Relaxed structures: Ibam SiSe2(100) on P63/mmc MoS2(0001)

2 cells of SiSe2(100) on 13 of MoS2(0001), with [011] along [7-5-20]; the film is strained by +2.8% and −2.2% in the plane and −1.1% along its normal. The learned potential PET-MAD placed the film on the substrate, for up to three pairs of terminations. DFT then relaxed up to 6 Å on each side of the interface, with the rest of the substrate held and the rest of the film rigid, and the same atoms of each slab alone.

The interface (52 Mo, 104 S, 48 Se and 24 Si atoms), relaxed in r2SCAN+rVV10:
228
Lattice="-3.1748 10.9977 0 -7.9369 -8.2483 0 0 0 56" pbc="T T F"
S -7.938 -4.581 6.924
S -4.763 -4.581 6.924
S -9.526 -1.832 6.924
S -6.351 -1.832 6.924
S -3.176 -1.832 6.924
S -7.938 0.918 6.924
S -4.763 0.918 6.924
S -1.589 0.918 6.924
S -9.526 3.667 6.924
S -6.351 3.667 6.924
S -3.176 3.667 6.924
S -4.763 6.417 6.924
S -3.176 9.166 6.924
Mo -7.939 -6.415 8.48
Mo -6.352 -3.666 8.48
Mo -7.939 -0.916 8.48
Mo -4.764 -0.916 8.48
Mo -1.59 -0.916 8.48
Mo -9.527 1.833 8.48
Mo -6.352 1.833 8.48
Mo -3.177 1.833 8.48
Mo -7.939 4.583 8.48
Mo -4.764 4.583 8.48
Mo -1.59 4.583 8.48
Mo -6.352 7.332 8.48
Mo -3.177 7.332 8.48
S -7.939 -4.581 10.035
S -4.764 -4.58 10.035
S -9.526 -1.831 10.035
S -6.352 -1.831 10.035
S -3.177 -1.831 10.035
S -7.939 0.918 10.035
S -4.764 0.918 10.035
S -1.589 0.918 10.035
S -9.526 3.668 10.035
S -6.352 3.668 10.035
S -3.177 3.668 10.035
S -4.764 6.417 10.035
S -3.177 9.167 10.035
S -7.937 -6.415 13.085
S -6.349 -3.666 13.085
S -7.937 -0.917 13.085
S -4.762 -0.917 13.085
S -1.587 -0.917 13.085
S -9.524 1.833 13.085
S -6.349 1.833 13.085
S -3.175 1.833 13.085
S -7.937 4.582 13.085
S -4.762 4.582 13.085
S -1.587 4.582 13.085
S -6.349 7.332 13.085
S -3.175 7.332 13.085
Mo -7.937 -4.582 14.641
Mo -4.762 -4.582 14.641
Mo -9.524 -1.833 14.641
Mo -6.35 -1.833 14.641
Mo -3.175 -1.833 14.641
Mo -7.937 0.916 14.641
Mo -4.762 0.916 14.641
Mo -1.587 0.916 14.641
Mo -9.524 3.666 14.641
Mo -6.35 3.666 14.641
Mo -3.175 3.666 14.641
Mo -4.762 6.415 14.641
Mo -3.175 9.165 14.641
S -7.937 -6.415 16.197
S -6.349 -3.666 16.197
S -7.937 -0.917 16.197
S -4.762 -0.917 16.197
S -1.587 -0.917 16.197
S -9.524 1.833 16.197
S -6.349 1.833 16.197
S -3.175 1.833 16.197
S -7.937 4.582 16.197
S -4.762 4.582 16.197
S -1.587 4.582 16.197
S -6.349 7.332 16.197
S -3.175 7.332 16.197
S -7.937 -4.582 19.286
S -4.762 -4.582 19.286
S -9.524 -1.833 19.286
S -6.35 -1.833 19.286
S -3.175 -1.833 19.286
S -7.937 0.916 19.286
S -4.762 0.916 19.286
S -1.587 0.916 19.286
S -9.524 3.666 19.286
S -6.35 3.666 19.286
S -3.175 3.666 19.286
S -4.762 6.415 19.286
S -3.175 9.165 19.286
Mo -7.937 -6.415 20.842
Mo -6.349 -3.666 20.842
Mo -7.937 -0.917 20.842
Mo -4.762 -0.917 20.842
Mo -1.587 -0.917 20.842
Mo -9.524 1.833 20.842
Mo -6.349 1.833 20.842
Mo -3.175 1.833 20.842
Mo -7.937 4.582 20.842
Mo -4.762 4.582 20.842
Mo -1.587 4.582 20.842
Mo -6.349 7.332 20.842
Mo -3.175 7.332 20.842
S -7.937 -4.582 22.398
S -4.762 -4.582 22.398
S -9.524 -1.833 22.398
S -6.35 -1.833 22.398
S -3.175 -1.833 22.398
S -7.937 0.916 22.398
S -4.762 0.916 22.398
S -1.587 0.916 22.398
S -9.524 3.666 22.398
S -6.35 3.666 22.398
S -3.175 3.666 22.398
S -4.762 6.415 22.398
S -3.175 9.165 22.398
S -7.928 -6.416 25.443
S -6.345 -3.669 25.446
S -7.93 -0.921 25.448
S -4.756 -0.927 25.437
S -1.577 -0.923 25.441
S -9.517 1.831 25.447
S -6.345 1.826 25.43
S -3.163 1.832 25.431
S -7.936 4.582 25.436
S -4.754 4.583 25.43
S -1.577 4.582 25.447
S -6.347 7.328 25.439
S -3.161 7.33 25.445
Mo -7.931 -4.589 27.002
Mo -4.757 -4.589 26.997
Mo -9.516 -1.838 27.006
Mo -6.342 -1.838 27.001
Mo -3.167 -1.839 26.994
Mo -7.927 0.913 26.999
Mo -4.749 0.911 26.981
Mo -1.582 0.912 26.994
Mo -9.518 3.664 27
Mo -6.344 3.662 26.981
Mo -3.171 3.661 26.993
Mo -4.757 6.414 26.989
Mo -3.166 9.16 27
S -6.322 1.83 28.532
S -3.173 1.829 28.545
S -4.768 4.587 28.532
S -7.934 -6.422 28.554
S -6.342 -3.669 28.557
S -7.927 -0.917 28.561
S -4.751 -0.915 28.55
S -1.58 -0.923 28.55
S -9.517 1.833 28.56
S -7.922 4.576 28.551
S -1.584 4.573 28.561
S -6.344 7.327 28.552
S -3.172 7.326 28.556
Se -1.753 0.797 31.737
Se -7.379 2.22 31.715
Se -3.941 3.869 31.71
Se -6.355 -5.676 31.753
Si -5.654 3.04 32.946
Si -8.03 -6.561 33.006
Si -2.876 2.324 32.985
Si -8.425 3.773 32.994
Se -4.597 1.447 34.184
Se -6.699 4.625 34.201
Se -10.098 2.901 34.261
Se -1.216 3.215 34.258
Se -5.728 -3.278 34.635
Se -2.371 -1.615 34.639
Se -7.925 -0.241 34.637
Se -3.348 6.347 34.634
Si -4.05 -2.445 35.926
Si -6.827 -1.761 35.923
Si -9.605 -1.071 35.925
Si -4.446 7.863 35.923
Se -8.509 -2.604 37.197
Se -5.148 -0.915 37.198
Se -6.128 7.019 37.197
Se -2.767 8.708 37.198
Se -6.338 -5.724 37.606
Se -1.763 0.833 37.608
Se -7.319 2.208 37.608
Se -3.957 3.899 37.606
Si -8.018 -6.571 38.889
Si -2.86 2.366 38.884
Si -5.637 3.052 38.889
Si -8.416 3.741 38.884
Se -4.541 1.52 40.166
Se -10.096 2.895 40.166
Se -1.179 3.209 40.168
Se -6.735 4.583 40.168
Se -5.732 -3.291 40.578
Se -2.37 -1.6 40.576
Se -7.925 -0.225 40.576
Se -3.351 6.332 40.578
Si -4.05 -2.446 41.859
Si -6.829 -1.758 41.854
Si -9.606 -1.072 41.859
Si -4.448 7.865 41.854
Se -8.509 -2.604 43.136
Se -5.148 -0.915 43.137
Se -6.128 7.019 43.136
Se -2.767 8.708 43.137
Se -6.338 -5.724 43.546
Se -1.763 0.833 43.547
Se -7.319 2.208 43.547
Se -3.957 3.899 43.546
Si -8.019 -6.57 44.822
Si -2.86 2.367 44.818
Si -5.638 3.053 44.822
Si -8.416 3.742 44.818
Se -4.539 1.531 46.105
Se -10.095 2.906 46.105
Se -1.178 3.203 46.103
Se -6.734 4.578 46.103
Se -2.353 -1.6 46.539
Se -7.909 -0.225 46.539
Se -5.727 -3.323 46.55
Se -3.346 6.3 46.55
Si -4.04 -2.453 47.804
Si -6.816 -1.767 47.802
Si -9.595 -1.079 47.804
Si -4.435 7.856 47.802
Se -8.5 -2.609 49.076
Se -5.133 -0.914 49.066
Se -6.119 7.014 49.076
Se -2.752 8.709 49.066

The strained slab of Ibam SiSe2(100) alone (48 Se and 24 Si atoms), relaxed in r2SCAN+rVV10:
72
Lattice="-3.1748 10.9977 0 -7.9369 -8.2483 0 0 0 30.72" pbc="T T F"
Se -6.325 -5.732 6.663
Se -1.756 0.822 6.656
Se -7.312 2.197 6.656
Se -3.944 3.89 6.663
Si -8.01 -6.581 7.929
Si -2.85 2.353 7.929
Si -5.629 3.042 7.929
Si -8.406 3.727 7.929
Se -4.539 1.485 9.179
Se -10.095 2.86 9.179
Se -1.164 3.214 9.188
Se -6.72 4.588 9.188
Se -5.728 -3.282 9.627
Se -2.368 -1.611 9.63
Se -7.924 -0.236 9.63
Se -3.347 6.341 9.627
Si -4.049 -2.445 10.914
Si -6.827 -1.762 10.911
Si -9.605 -1.07 10.914
Si -4.446 7.861 10.911
Se -8.509 -2.604 12.184
Se -5.148 -0.915 12.186
Se -6.128 7.019 12.184
Se -2.767 8.708 12.186
Se -6.338 -5.724 12.594
Se -1.763 0.833 12.596
Se -7.319 2.208 12.596
Se -3.957 3.899 12.594
Si -8.018 -6.571 13.877
Si -2.86 2.366 13.872
Si -5.637 3.052 13.877
Si -8.416 3.741 13.872
Se -4.541 1.52 15.154
Se -10.096 2.895 15.154
Se -1.179 3.209 15.156
Se -6.735 4.583 15.156
Se -5.732 -3.291 15.566
Se -2.37 -1.6 15.564
Se -7.925 -0.225 15.564
Se -3.351 6.332 15.566
Si -4.05 -2.446 16.847
Si -6.829 -1.758 16.842
Si -9.606 -1.072 16.847
Si -4.448 7.865 16.842
Se -8.509 -2.604 18.124
Se -5.148 -0.915 18.126
Se -6.128 7.019 18.124
Se -2.767 8.708 18.126
Se -6.338 -5.724 18.534
Se -1.763 0.833 18.535
Se -7.319 2.208 18.535
Se -3.957 3.899 18.534
Si -8.019 -6.57 19.81
Si -2.86 2.367 19.806
Si -5.638 3.053 19.81
Si -8.416 3.742 19.806
Se -4.539 1.531 21.093
Se -10.095 2.906 21.093
Se -1.178 3.203 21.091
Se -6.734 4.578 21.091
Se -5.727 -3.323 21.538
Se -2.353 -1.6 21.527
Se -7.909 -0.225 21.527
Se -3.346 6.3 21.538
Si -4.04 -2.453 22.792
Si -6.816 -1.767 22.79
Si -9.595 -1.079 22.792
Si -4.435 7.856 22.79
Se -8.5 -2.609 24.064
Se -5.133 -0.914 24.054
Se -6.119 7.014 24.064
Se -2.752 8.709 24.054
